Relaxed crystal structures

FeSbAs (Pmn21), relaxed in r2SCAN:
{"group": "Pmn2_1", "cell": {"a": 3.256, "b": 5.388, "c": 6.278}, "sites": [["Fe", "2a", 0, 0.7771, 0], ["As", "2a", 0, 0.9473, 0.3539], ["Sb", "2a", 0, 0.5649, 0.6313]]}

FeSbAs (Pmn21), no spin, relaxed in r2SCAN:
{"group": "Pmn2_1", "cell": {"a": 3.031, "b": 5.511, "c": 6.246}, "sites": [["Fe", "2a", 0, 0.7729, 0], ["As", "2a", 0, 0.9409, 0.3528], ["Sb", "2a", 0, 0.5712, 0.6339]]}

CoSbAs (P21/c), relaxed in r2SCAN:
{"group": "P2_1/c", "cell": {"a": 6.181, "b": 6.107, "c": 6.209, "beta": 115.89}, "sites": [["Co", "4e", 0.2878, 0.01, 0.293], ["As", "4e", 0.3518, 0.3581, 0.1674], ["Sb", "4e", 0.1529, 0.6321, 0.3652]]}
